Relaxed point defects in La18Ni12O41 (Cm)

Each is one defect in a periodic cell, named by the atoms that it adds and removes. Nearby atoms may have rearranged, and its site needn't be the most stable one. Unless it was free, the lattice is the bulk crystal's, which may come from another functional.

One interstitial B atom (BLa18Ni12O41, net moment 1 μB), relaxed in r2SCAN with the lattice free:
72
Lattice="2.4461 0.0814 -7.448 -6.3337 -10.2179 0.1097 -6.1684 10.1126 -0.0519" pbc="T T T"
O -3.651 4.164 -7.192
La -4.06 6.452 -7.193
O -3.935 -4.215 -7.116
O -8.72 -2.232 -6.971
O -2.032 -1.551 -7.019
O -2.049 1.687 -6.956
O -8.463 2.325 -6.847
O -6.653 -6.073 -6.44
La -6.486 -0.019 -6.257
Ni -0.252 2.137 -6.284
O -6.603 6.06 -6.349
Ni -0.295 -2.018 -6.185
La -6.593 -3.673 -6.103
La -6.516 3.617 -6.062
O -4.544 1.852 -5.555
O -4.409 -1.802 -5.462
O -4.753 -8.158 -5.442
O -8.978 0.014 -5.313
O -4.727 8.191 -5.289
La -2.963 0.069 -5.21
Ni -9.017 -1.982 -4.974
Ni -8.938 2.017 -4.973
La -2.78 3.635 -4.969
La -3 -3.691 -4.899
O -2.708 6.051 -4.854
O -2.731 -5.982 -4.579
O -7.047 -1.809 -4.606
O -0.971 2.105 -4.483
O -1.213 -1.875 -4.366
O -7.003 1.825 -4.413
O -5.445 -4.248 -4.027
O -5.226 4.193 -3.989
Ni -5.287 -2.069 -3.671
La -10.864 0.074 -3.699
Ni -5.19 1.979 -3.711
La -5.34 -6.567 -3.61
La -5.167 6.491 -3.633
O -5.079 -0.063 -3.387
B -0.958 -1.103 -3.239
O -9.347 -1.722 -2.979
O -9.348 1.712 -3.027
O -3.382 2.173 -3.029
O -1.802 -0.077 -2.938
O -3.499 -2.575 -2.763
Ni -1.456 1.963 -2.572
La -7.917 -3.697 -2.499
La -7.44 -0.051 -2.519
La -7.769 3.568 -2.487
O -6.004 8.724 -2.509
O -7.639 -6.083 -2.267
O -7.199 5.903 -2.152
Ni -1.823 -2.516 -1.989
O -5.892 -8.407 -1.914
O -6.158 -2.293 -1.899
O -5.88 2.162 -1.905
O -3.919 6.026 -1.644
O -4.198 -6.023 -1.509
La -3.891 0.021 -1.325
Ni -10.167 -2.034 -1.188
Ni -10.168 1.984 -1.212
La -4.001 3.642 -1.226
La -4.369 -3.782 -0.976
O -10.147 -0.049 -0.882
O -1.993 1.649 -0.645
O -8.312 2.314 -0.502
O -1.789 -1.626 -0.373
O -8.438 -2.279 -0.33
O -6.727 -0.022 -0.229
La -6.262 -10.149 -0.002
La -6.648 -6.662 -0.028
Ni -6.524 -1.999 0.032
Ni -6.438 1.969 -0.018
